Relaxed point defects in HgSn15S16 (Cmc21)

Each is one defect in a periodic cell, named by the atoms that it adds and removes. Nearby atoms may have rearranged, and its site needn't be the most stable one. Unless it was free, the lattice is the bulk crystal's, which may come from another functional.

One interstitial H atom (HHg2S32Sn30, charge +1), relaxed in r2SCAN+rVV10:
65
Lattice="0 0 -11.1292 -7.9085 -8.985 0 -7.9085 8.985 0" pbc="T T T"
Sn -11.914 -0.501 -10.128
Sn -7.911 -0.518 -10.125
Sn -3.901 -0.498 -10.109
Sn -11.835 3.925 -10.127
Sn -3.999 3.927 -10.126
Sn -7.909 8.492 -10.127
Sn -7.918 3.843 -9.981
S -10.082 -3.211 -9.835
S -5.748 -3.208 -9.831
S -9.892 1.196 -9.776
S -5.936 1.196 -9.775
S -1.948 1.242 -9.756
Hg -7.916 -4.422 -9.687
S -13.864 1.223 -9.749
S -9.856 5.617 -9.739
S -5.976 5.62 -9.72
S -7.918 -1.088 -7.558
S -11.869 3.42 -7.555
S -3.954 3.424 -7.556
S -7.922 7.954 -7.554
S -11.938 -1.075 -7.534
S -3.905 -1.053 -7.52
S -7.915 3.338 -7.453
S -7.895 -5.64 -7.432
Sn -9.967 -2.764 -7.199
Sn -5.873 -2.755 -7.192
Sn -9.957 1.648 -7.185
Sn -5.862 1.65 -7.182
Sn -13.826 1.683 -7.169
Sn -1.976 1.698 -7.171
Sn -9.854 6.195 -7.169
Sn -5.994 6.193 -7.151
Sn -7.913 -8.407 -4.569
Sn -7.912 -3.935 -4.571
Sn -7.907 0.393 -4.626
Sn -11.905 0.54 -4.574
Sn -3.913 0.526 -4.569
Hg -7.898 3.858 -4.561
Sn -11.808 -3.82 -4.543
Sn -4.015 -3.822 -4.542
S -9.903 -5.61 -4.184
S -5.919 -5.61 -4.161
S -13.878 -1.167 -4.198
S -9.911 -1.212 -4.215
S -5.912 -1.214 -4.197
S -1.931 -1.185 -4.189
S -10.17 3.228 -4.225
S -5.633 3.225 -4.204
S -7.898 5.782 -2.132
S -7.915 -7.889 -1.989
S -11.88 -3.363 -1.971
S -7.913 -3.429 -1.957
S -3.929 -3.369 -1.971
S -7.916 1.056 -2.048
S -11.92 1.091 -1.948
S -3.908 1.064 -1.949
Sn -9.868 -6.129 -1.604
Sn -5.98 -6.128 -1.579
Sn -9.864 -1.705 -1.597
Sn -5.954 -1.722 -1.578
Sn -13.75 -1.532 -1.626
Sn -2.057 -1.54 -1.616
Sn -9.925 2.737 -1.6
Sn -5.906 2.712 -1.586
H -7.883 5.341 -0.854

One interstitial H atom (HHg2S32Sn30, charge -1), loosely relaxed in r2SCAN+rVV10:
65
Lattice="0 0 -11.1292 -7.9085 -8.985 0 -7.9085 8.985 0" pbc="T T T"
H -7.31 -5.935 -10.891
Hg -8.273 -4.783 -10.187
Sn -11.902 -0.562 -10.087
Sn -7.912 -0.592 -10.107
Sn -3.929 -0.613 -10.081
Sn -11.923 4.044 -10.144
Sn -7.941 3.963 -10.141
Sn -4.015 3.969 -10.098
Sn -7.904 8.496 -10.108
S -5.83 -3.162 -9.801
S -9.896 1.143 -9.784
S -5.933 1.12 -9.768
S -10.059 -3.202 -9.742
S -13.806 1.164 -9.718
S -1.975 1.185 -9.74
S -9.871 5.687 -9.74
S -5.973 5.663 -9.702
S -11.865 3.472 -7.567
S -11.912 -1.129 -7.482
S -7.921 -1.114 -7.537
S -3.909 -1.09 -7.483
S -7.913 3.402 -7.544
S -3.974 3.424 -7.54
S -7.906 7.957 -7.527
S -7.913 -5.559 -7.416
Sn -5.903 -2.843 -7.26
Sn -9.91 1.732 -7.211
Sn -5.936 1.695 -7.192
Sn -1.94 1.735 -7.163
Sn -9.908 -2.818 -7.143
Sn -13.865 1.769 -7.143
Sn -9.847 6.192 -7.148
Sn -5.993 6.18 -7.104
Sn -7.9 -3.984 -4.67
Sn -7.906 -8.461 -4.563
Sn -3.98 -3.913 -4.58
Sn -11.894 0.491 -4.611
Sn -7.901 0.484 -4.604
Sn -3.914 0.501 -4.599
Sn -11.842 -3.937 -4.539
S -5.918 -5.654 -4.251
S -10.082 3.2 -4.25
S -9.888 -5.658 -4.207
S -13.872 -1.211 -4.183
S -9.888 -1.207 -4.227
S -5.919 -1.188 -4.203
S -1.931 -1.211 -4.184
S -5.752 3.196 -4.231
Hg -7.922 4.399 -4.066
S -7.889 -7.877 -1.982
S -11.867 -3.415 -1.964
S -7.892 -3.444 -2.04
S -3.932 -3.398 -1.99
S -11.865 0.971 -1.985
S -3.921 1.001 -1.985
S -7.912 1.051 -2.021
S -7.89 5.665 -1.844
Sn -9.896 -6.203 -1.614
Sn -5.881 -6.185 -1.642
Sn -13.812 -1.651 -1.59
Sn -9.857 -1.723 -1.641
Sn -5.951 -1.727 -1.611
Sn -1.981 -1.657 -1.59
Sn -9.964 2.689 -1.591
Sn -5.865 2.684 -1.592

One interstitial H atom (HHg2S32Sn30, atomic moments summing to 0.7 μB), loosely relaxed in r2SCAN+rVV10:
65
Lattice="0 0 -11.1292 -7.9085 -8.985 0 -7.9085 8.985 0" pbc="T T T"
Sn -7.912 -0.568 -10.151
Sn -7.912 8.482 -10.153
Sn -11.926 -0.554 -10.142
Sn -3.894 -0.544 -10.134
Sn -11.807 3.89 -10.093
Sn -4.016 3.882 -10.092
Sn -7.915 3.747 -10.016
S -10.113 -3.229 -9.792
S -5.714 -3.225 -9.791
S -9.916 1.12 -9.784
S -5.914 1.122 -9.78
S -1.942 1.217 -9.759
Hg -7.913 -4.362 -9.7
S -13.87 1.197 -9.749
S -9.826 5.557 -9.668
S -5.998 5.554 -9.664
S -7.912 -1.122 -7.571
S -7.912 7.962 -7.559
S -11.93 -1.051 -7.523
S -3.89 -1.044 -7.525
S -7.914 3.157 -7.536
S -11.851 3.365 -7.529
S -3.972 3.365 -7.527
S -7.898 -5.629 -7.438
Sn -9.97 -2.764 -7.15
Sn -9.951 1.537 -7.181
Sn -5.874 1.54 -7.175
Sn -13.838 1.672 -7.163
Sn -1.968 1.684 -7.167
Sn -5.85 -2.757 -7.147
Sn -9.826 6.229 -7.1
Sn -6.002 6.229 -7.104
Hg -7.904 4.811 -5.109
Sn -7.909 -8.409 -4.554
Sn -11.91 -4.007 -4.566
Sn -7.911 -3.952 -4.565
Sn -3.918 -4.01 -4.553
Sn -11.869 0.626 -4.526
Sn -7.91 0.568 -4.546
Sn -3.952 0.622 -4.533
S -9.887 -5.655 -4.17
S -13.852 -1.152 -4.214
S -1.966 -1.153 -4.217
S -9.899 -1.142 -4.206
S -5.921 -1.143 -4.206
S -9.973 3.212 -4.215
S -5.851 3.215 -4.215
S -5.937 -5.658 -4.132
S -7.914 -7.926 -1.966
S -11.88 -3.403 -2.006
S -7.912 -3.415 -1.971
S -3.933 -3.404 -1.998
S -7.908 1.066 -1.973
S -7.907 5.652 -2.01
S -11.919 1.094 -1.92
S -3.908 1.069 -1.927
Sn -13.76 -1.588 -1.676
Sn -2.055 -1.582 -1.678
Sn -9.887 2.816 -1.665
Sn -5.929 2.805 -1.667
Sn -9.868 -6.165 -1.574
Sn -9.885 -1.708 -1.644
Sn -5.936 -1.71 -1.639
Sn -5.977 -6.164 -1.534
H -7.927 5.649 -0.662
